Relaxed structures: Pnma PbBr2(001) on P4mm BaTiO3(100)

3 cells of PbBr2(001) on 7 of BaTiO3(100), with [1-10] along [012]; the film is strained by +2.6% and −3.6% in the plane and +0.5% along its normal. The learned potential PET-MAD placed the film on the substrate, for up to three pairs of terminations. DFT then relaxed up to 6 Å on each side of the interface, with the rest of the substrate held and the rest of the film rigid, and the same atoms of each slab alone.

The interface (35 Ba, 48 Br, 105 O, 24 Pb and 35 Ti atoms), relaxed in r2SCAN+rVV10:
247
Lattice="3.9762 8.0758 0 -11.9285 4.0379 0 0 0 51.2" pbc="T T F"
Ba 0.01 0.02 6.618
O -1.995 1.968 6.572
Ba -7.943 4.058 6.618
Ba -3.967 4.058 6.618
Ba 0.01 4.058 6.618
O -9.947 6.006 6.572
O -5.971 6.006 6.572
O -1.995 6.006 6.572
O 1.981 6.006 6.572
Ba -7.943 8.096 6.618
Ba -3.967 8.096 6.618
Ba 0.01 8.096 6.618
O -5.971 10.044 6.572
O -1.995 10.044 6.572
O -3.985 1.98 8.483
O -0.008 1.98 8.483
Ti -5.949 2.074 8.465
Ti -1.972 2.074 8.465
O -9.943 3.969 8.475
O -5.966 3.969 8.475
O -1.99 3.969 8.475
O -7.961 6.018 8.483
O -3.985 6.018 8.483
O -0.008 6.018 8.483
Ti -9.925 6.112 8.465
Ti -5.949 6.112 8.465
Ti -1.972 6.112 8.465
Ti 2.004 6.112 8.465
O -9.943 8.007 8.475
O -5.966 8.007 8.475
O -1.99 8.007 8.475
O 1.986 8.007 8.475
O -7.961 10.056 8.483
O -3.985 10.056 8.483
Ti -5.949 10.15 8.465
Ba 0.004 0.014 10.523
O -1.99 1.973 10.513
Ba -7.949 4.052 10.523
Ba -3.973 4.052 10.523
Ba 0.004 4.052 10.523
O -9.943 6.01 10.513
O -5.966 6.01 10.513
O -1.99 6.01 10.513
O 1.986 6.01 10.513
Ba -7.949 8.089 10.523
Ba -3.973 8.089 10.523
Ba 0.004 8.09 10.523
O -5.966 10.048 10.513
O -1.99 10.048 10.513
O -3.976 1.974 12.483
O 0 1.974 12.483
Ti -5.964 2.087 12.483
Ti -1.988 2.087 12.483
O -9.94 3.953 12.483
O -5.964 3.953 12.483
O -1.988 3.953 12.483
O -7.952 6.012 12.483
O -3.976 6.012 12.483
O 0 6.012 12.483
Ti -9.94 6.125 12.483
Ti -5.964 6.125 12.483
Ti -1.988 6.125 12.483
Ti 1.988 6.125 12.483
O -9.94 7.991 12.483
O -5.964 7.991 12.483
O -1.988 7.991 12.483
O 1.988 7.991 12.483
O -7.952 10.05 12.483
O -3.976 10.05 12.483
Ti -5.964 10.163 12.483
Ba 0 0.013 14.471
O -1.988 1.974 14.471
Ba -7.952 4.051 14.471
Ba -3.976 4.051 14.471
Ba 0 4.051 14.471
O -9.94 6.012 14.471
O -5.964 6.012 14.471
O -1.988 6.012 14.471
O 1.988 6.012 14.471
Ba -7.952 8.088 14.471
Ba -3.976 8.088 14.471
Ba 0 8.088 14.471
O -5.964 10.05 14.471
O -1.988 10.05 14.471
O -3.976 1.974 16.459
O 0 1.974 16.459
Ti -5.964 2.087 16.459
Ti -1.988 2.087 16.459
O -9.94 3.953 16.459
O -5.964 3.953 16.459
O -1.988 3.953 16.459
O -7.952 6.012 16.459
O -3.976 6.012 16.459
O 0 6.012 16.459
Ti -9.94 6.125 16.459
Ti -5.964 6.125 16.459
Ti -1.988 6.125 16.459
Ti 1.988 6.125 16.459
O -9.94 7.991 16.459
O -5.964 7.991 16.459
O -1.988 7.991 16.459
O 1.988 7.991 16.459
O -7.952 10.05 16.459
O -3.976 10.05 16.459
Ti -5.964 10.163 16.459
Ba 0 0.013 18.447
O -1.988 1.974 18.447
Ba -7.952 4.051 18.447
Ba -3.976 4.051 18.447
Ba 0 4.051 18.447
O -9.94 6.012 18.447
O -5.964 6.012 18.447
O -1.988 6.012 18.447
O 1.988 6.012 18.447
Ba -7.952 8.088 18.447
Ba -3.976 8.088 18.447
Ba 0 8.088 18.447
O -5.964 10.05 18.447
O -1.988 10.05 18.447
O -3.951 1.967 20.441
O 0.046 1.974 20.424
Ti -6.006 2.099 20.434
Ti -2.04 2.102 20.442
O -9.925 3.938 20.433
O -5.946 3.941 20.436
O -1.978 3.951 20.433
O -7.917 5.997 20.429
O -3.939 6.011 20.444
O 0.028 6.003 20.427
Ti -9.988 6.136 20.425
Ti -6.02 6.135 20.422
Ti -2.032 6.133 20.412
Ti 1.943 6.136 20.446
O -9.915 7.976 20.431
O -5.957 7.976 20.438
O -1.972 7.973 20.43
O 2.003 7.975 20.436
O -7.916 10.041 20.448
O -3.951 10.042 20.419
Ti -6.01 10.173 20.413
O -1.96 1.963 22.382
Ba 0.023 4.051 22.443
O -9.927 6.012 22.441
O -5.992 5.995 22.423
O 1.957 5.987 22.43
Ba -3.969 8.102 22.442
O -5.942 10.04 22.429
O -2.029 10.027 22.418
Ba 0.016 0.038 22.453
Ba -7.946 4.025 22.45
Ba -3.959 4.072 22.472
O -1.973 6.013 22.452
Ba -7.974 8.08 22.478
Ba 0.009 8.066 22.454
O -3.991 1.984 24.236
Ti -1.893 2.092 24.346
Ti -5.903 6.149 24.327
O 1.978 7.971 24.3
O -7.991 10.055 24.305
Ti -6.01 10.176 24.327
O -0.042 1.989 24.387
Ti -5.766 2.093 24.356
O -9.915 3.901 24.399
O -6.036 3.904 24.419
O -1.955 3.913 24.358
O -8.011 5.917 24.435
O -4.061 6.043 24.377
Ti -9.863 6.128 24.386
Ti -1.92 6.114 24.359
Ti 2.103 6.219 24.398
O -2.058 7.946 24.438
O -5.982 7.955 24.374
O -0.068 5.928 24.504
O -10.007 7.935 24.47
O -4.08 9.968 24.575
Pb -7.907 3.934 26.326
Pb 0.068 4.083 26.311
Pb -3.902 8.162 26.261
Br -2.128 1.866 26.904
Br -2.363 5.687 27.006
Br -6.212 10.027 27.038
Br -1.664 9.963 26.952
Br -10.032 5.889 27.103
Br 2.119 6.089 27.11
Br -6.133 6.161 27.106
Br -7.232 3.555 29.482
Pb -4.585 4.793 29.488
Br -0.686 7.412 29.537
Pb 1.918 8.56 29.532
Pb -7.316 8.907 29.624
Br -4.594 7.925 29.919
Br -1.825 3.579 30.073
Br -7.007 11.702 30.084
Br 1.578 5.668 31.673
Br -7.972 5.976 31.791
Br -5.25 1.808 31.91
Pb 1.108 2.762 32.451
Pb -1.543 6.8 32.451
Pb -4.194 10.838 32.451
Br -1.605 1.13 32.561
Br -4.255 5.168 32.561
Br -6.906 9.206 32.561
Br -10.301 4.291 34.087
Br -1.023 4.291 34.087
Br -3.674 8.329 34.087
Pb -3.734 2.656 34.192
Pb -6.385 6.694 34.192
Pb 2.893 6.694 34.192
Br -6.712 3.643 34.897
Br -9.363 7.681 34.897
Br -0.085 7.681 34.897
Br -0.749 1.625 36.556
Br -3.4 5.663 36.556
Br -6.051 9.701 36.556
Pb -9.704 4.68 37.264
Pb -0.426 4.68 37.264
Pb -3.077 8.718 37.264
Br -4.336 2.27 37.369
Br -6.987 6.308 37.369
Br 2.291 6.308 37.369
Br -7.568 3.151 38.895
Br -10.218 7.189 38.895
Br -0.94 7.189 38.895
Pb -4.859 4.784 39.004
Pb -7.51 8.822 39.004
Pb 1.767 8.822 39.004
Br -11.158 3.796 39.711
Br -1.88 3.796 39.711
Br -4.531 7.834 39.711
Br -5.139 1.785 41.374
Br -7.79 5.823 41.374
Br 1.488 5.823 41.374
Br -1.48 1.203 42.16
Br -4.131 5.24 42.16
Br -6.782 9.278 42.16
Pb -8.08 2.767 42.334
Pb 1.198 2.767 42.334
Pb -1.453 6.804 42.334
Pb -3.658 2.676 43.658
Pb -6.309 6.714 43.658
Pb 2.969 6.714 43.658
Br -10.203 4.318 43.936
Br -0.925 4.318 43.936
Br -3.576 8.356 43.936
Br -6.457 3.786 44.63
Br -9.108 7.824 44.63
Br 0.169 7.824 44.63

The strained slab of Pnma PbBr2(001) alone (48 Br and 24 Pb atoms), relaxed in r2SCAN+rVV10:
72
Lattice="3.9762 8.0758 0 -11.9285 4.0379 0 0 0 32" pbc="T T F"
Br -0.532 1.696 7.104
Br -3.178 5.73 7.1
Br -5.835 9.769 7.099
Br -4.277 2.224 7.785
Br -6.93 6.26 7.788
Br 2.344 6.26 7.788
Pb -9.669 4.623 8.072
Pb -0.388 4.623 8.076
Pb -3.041 8.663 8.074
Pb -4.815 4.722 9.394
Pb -7.467 8.759 9.394
Pb 1.811 8.756 9.397
Br -7.486 3.152 9.578
Br -10.135 7.186 9.58
Br -0.856 7.185 9.578
Br -1.874 3.726 10.357
Br -4.519 7.768 10.355
Br -7.171 11.803 10.355
Br -7.937 5.716 12.049
Br 1.342 5.71 12.051
Br -1.311 9.748 12.051
Pb 1.032 2.667 12.721
Pb -1.619 6.705 12.721
Pb -4.27 10.743 12.721
Br -1.681 1.036 12.832
Br -4.331 5.074 12.832
Br -6.982 9.111 12.832
Br -10.377 4.196 14.358
Br -1.099 4.196 14.358
Br -3.75 8.234 14.358
Pb -3.81 2.561 14.463
Pb -6.461 6.599 14.463
Pb 2.817 6.599 14.463
Br -6.788 3.548 15.168
Br -9.439 7.586 15.168
Br -0.161 7.586 15.168
Br -0.825 1.53 16.827
Br -3.476 5.568 16.827
Br -6.127 9.606 16.827
Pb -9.78 4.585 17.535
Pb -0.502 4.585 17.535
Pb -3.153 8.623 17.535
Br -4.412 2.176 17.64
Br -7.063 6.214 17.64
Br 2.215 6.214 17.64
Br -7.644 3.056 19.166
Br -10.294 7.094 19.166
Br -1.016 7.094 19.166
Pb -4.936 4.689 19.275
Pb -7.586 8.727 19.275
Pb 1.691 8.727 19.275
Br -1.956 3.702 19.982
Br -4.607 7.74 19.982
Br -7.258 11.778 19.982
Br -7.866 5.728 21.644
Br 1.412 5.728 21.644
Br -1.239 9.766 21.644
Br -1.556 1.108 22.431
Br -4.207 5.146 22.431
Br -6.858 9.184 22.431
Pb 1.122 2.672 22.605
Pb -1.529 6.71 22.605
Pb -4.18 10.748 22.605
Pb -3.734 2.581 23.929
Pb -6.385 6.619 23.929
Pb 2.893 6.619 23.929
Br -10.279 4.223 24.207
Br -1.001 4.223 24.207
Br -3.652 8.261 24.207
Br -6.534 3.692 24.901
Br -9.184 7.73 24.901
Br 0.093 7.73 24.901

The interface (35 Ba, 48 Br, 105 O, 24 Pb and 35 Ti atoms), relaxed in r2SCAN+rVV10:
247
Lattice="3.9762 8.0758 0 -11.9285 4.0379 0 0 0 51.84" pbc="T T F"
O -3.88 1.929 6.674
O 0.096 1.929 6.674
O -9.893 3.887 6.696
O -5.917 3.887 6.696
O -1.941 3.887 6.696
O -7.856 5.967 6.674
O -3.88 5.967 6.674
O 0.096 5.967 6.674
O -9.893 7.925 6.696
O -5.917 7.925 6.696
O -1.941 7.925 6.696
O 2.035 7.925 6.696
O -7.856 10.005 6.674
O -3.88 10.005 6.674
Ti -6.04 2.096 6.807
Ti -2.064 2.096 6.807
Ti -10.016 6.134 6.807
Ti -6.04 6.134 6.807
Ti -2.064 6.134 6.807
Ti 1.912 6.134 6.807
Ti -6.04 10.172 6.807
Ba -0.019 0.009 8.607
Ba -7.971 4.047 8.607
Ba -3.995 4.047 8.607
Ba -0.019 4.047 8.607
Ba -7.971 8.085 8.607
Ba -3.995 8.085 8.607
Ba -0.019 8.085 8.607
O -1.965 1.966 8.687
O -9.918 6.004 8.687
O -5.942 6.004 8.687
O -1.965 6.004 8.687
O 2.011 6.004 8.687
O -5.942 10.042 8.687
O -1.965 10.042 8.687
O -3.928 1.962 10.674
O 0.048 1.962 10.674
Ti -6.033 2.101 10.692
Ti -2.057 2.101 10.692
O -9.921 3.935 10.677
O -5.945 3.935 10.677
O -1.969 3.935 10.677
O -7.904 6 10.674
O -3.928 6 10.674
O 0.048 6 10.674
Ti -10.009 6.139 10.692
Ti -6.033 6.139 10.692
Ti -2.057 6.139 10.692
Ti 1.919 6.139 10.692
O -9.921 7.973 10.677
O -5.945 7.973 10.677
O -1.969 7.973 10.677
O 2.007 7.973 10.677
O -7.904 10.038 10.674
O -3.928 10.038 10.674
Ti -6.033 10.177 10.692
Ba 0 0.013 12.66
O -1.988 1.974 12.66
Ba -7.952 4.051 12.66
Ba -3.976 4.051 12.66
Ba 0 4.051 12.66
O -9.94 6.012 12.66
O -5.964 6.012 12.66
O -1.988 6.012 12.66
O 1.988 6.012 12.66
Ba -7.952 8.088 12.66
Ba -3.976 8.088 12.66
Ba 0 8.088 12.66
O -5.964 10.05 12.66
O -1.988 10.05 12.66
O -3.976 1.974 14.648
O 0 1.974 14.648
Ti -5.964 2.087 14.648
Ti -1.988 2.087 14.648
O -9.94 3.953 14.648
O -5.964 3.953 14.648
O -1.988 3.953 14.648
O -7.952 6.012 14.648
O -3.976 6.012 14.648
O 0 6.012 14.648
Ti -9.94 6.125 14.648
Ti -5.964 6.125 14.648
Ti -1.988 6.125 14.648
Ti 1.988 6.125 14.648
O -9.94 7.991 14.648
O -5.964 7.991 14.648
O -1.988 7.991 14.648
O 1.988 7.991 14.648
O -7.952 10.05 14.648
O -3.976 10.05 14.648
Ti -5.964 10.163 14.648
Ba 0 0.013 16.636
O -1.988 1.974 16.636
Ba -7.952 4.051 16.636
Ba -3.976 4.051 16.636
Ba 0 4.051 16.636
O -9.94 6.012 16.636
O -5.964 6.012 16.636
O -1.988 6.012 16.636
O 1.988 6.012 16.636
Ba -7.952 8.088 16.636
Ba -3.976 8.088 16.636
Ba 0 8.088 16.636
O -5.964 10.05 16.636
O -1.988 10.05 16.636
O -3.976 1.974 18.624
O 0 1.974 18.624
Ti -5.964 2.087 18.624
Ti -1.988 2.087 18.624
O -9.94 3.953 18.624
O -5.964 3.953 18.624
O -1.988 3.953 18.624
O -7.952 6.012 18.624
O -3.976 6.012 18.624
O 0 6.012 18.624
Ti -9.94 6.125 18.624
Ti -5.964 6.125 18.624
Ti -1.988 6.125 18.624
Ti 1.988 6.125 18.624
O -9.94 7.991 18.624
O -5.964 7.991 18.624
O -1.988 7.991 18.624
O 1.988 7.991 18.624
O -7.952 10.05 18.624
O -3.976 10.05 18.624
Ti -5.964 10.163 18.624
O -1.985 2.002 20.594
Ba -11.92 4.048 20.6
Ba -4.014 4.014 20.6
Ba 0.044 4.005 20.593
Ba -7.956 4.054 20.596
O -9.936 6.014 20.598
O -5.927 6.003 20.6
O -1.989 6.014 20.629
O 1.961 6.004 20.597
Ba -7.948 8.084 20.603
Ba -4.009 8.123 20.594
Ba 0.039 8.12 20.602
O -5.961 10.05 20.589
O -1.977 10.027 20.593
Ti -1.975 6.073 22.435
O -3.967 2 22.619
O 0.013 1.996 22.62
O -9.931 3.978 22.646
O -5.954 3.966 22.631
O -7.938 6.007 22.635
O -9.925 8.004 22.632
O -5.949 7.991 22.625
O 1.982 8.006 22.611
O -7.951 10.062 22.625
O -3.959 10.062 22.602
Ti -5.962 2.095 22.676
Ti -1.994 2.077 22.671
O -1.976 4.036 22.729
O -3.883 5.992 22.746
O -0.055 5.995 22.706
Ti -9.947 6.114 22.678
Ti -5.998 6.105 22.679
Ti 2.023 6.104 22.665
O -1.965 7.938 22.7
Ti -5.946 10.161 22.663
O -1.981 1.935 24.489
O -5.975 5.976 24.521
O 1.998 5.997 24.514
Ba -3.957 8.078 24.497
O -5.917 10.027 24.507
O -1.987 10.059 24.538
Ba -0.025 0.014 24.554
Ba -3.997 4.037 24.63
Ba 0.035 4.048 24.552
Ba -7.963 4.066 24.575
O -9.944 6.021 24.567
Ba -7.918 8.117 24.598
Ba 0.035 8.089 24.562
O -1.831 6.102 25.435
Br -1.64 3.046 27.462
Pb -1.693 6.099 27.542
Br -4.601 7.261 27.605
Br -6.873 11.223 27.566
Br 1.251 7.683 27.937
Br -5.332 3.695 28.016
Br -8.207 7.834 28.024
Pb -10.729 6.163 28.458
Pb -4.067 10.081 28.556
Pb -8.762 10.22 29.724
Pb -3.272 2.166 29.845
Br 0.606 4.611 29.904
Br -8.557 4.654 29.908
Br -1.937 8.614 29.883
Pb -5.735 6.011 30.066
Br -0.363 1.155 30.701
Br -3.035 5.117 30.656
Br -5.633 9.207 30.742
Br -6.301 3.198 32.31
Br -8.957 7.212 32.348
Br 0.32 7.218 32.331
Pb -9.284 4.163 33.018
Pb -0.006 4.164 33.018
Pb -2.657 8.201 33.018
Br -2.718 2.532 33.128
Br -5.369 6.57 33.128
Br -8.019 10.608 33.128
Br 0.514 1.655 34.655
Br -2.137 5.693 34.655
Br -4.788 9.731 34.655
Pb -4.848 4.058 34.759
Pb -7.499 8.096 34.759
Pb 1.779 8.096 34.759
Br -7.825 5.045 35.465
Br 1.452 5.045 35.465
Br -1.198 9.083 35.465
Br -1.863 3.026 37.123
Br -4.514 7.064 37.123
Br -7.165 11.102 37.123
Pb -10.817 6.082 37.831
Pb -1.54 6.082 37.831
Pb -4.19 10.12 37.831
Br -5.45 3.672 37.937
Br -8.101 7.71 37.937
Br 1.177 7.71 37.937
Br -8.681 4.553 39.463
Br 0.597 4.553 39.463
Br -2.054 8.591 39.463
Pb -3.322 2.148 39.572
Pb -5.973 6.186 39.572
Pb -8.624 10.224 39.572
Br -0.343 1.16 40.279
Br -2.994 5.198 40.279
Br -5.644 9.236 40.279
Br -6.253 3.187 41.941
Br -8.903 7.225 41.941
Br 0.375 7.225 41.941
Br -2.594 2.604 42.728
Br -5.244 6.642 42.728
Br -7.895 10.68 42.728
Pb -9.194 4.168 42.902
Pb 0.084 4.168 42.902
Pb -2.567 8.206 42.902
Pb -4.772 4.078 44.225
Pb -7.423 8.116 44.225
Pb 1.855 8.116 44.225
Br 0.612 1.682 44.504
Br -2.038 5.719 44.504
Br -4.689 9.757 44.504
Br -7.571 5.188 45.198
Br 1.707 5.188 45.198
Br -0.944 9.226 45.198
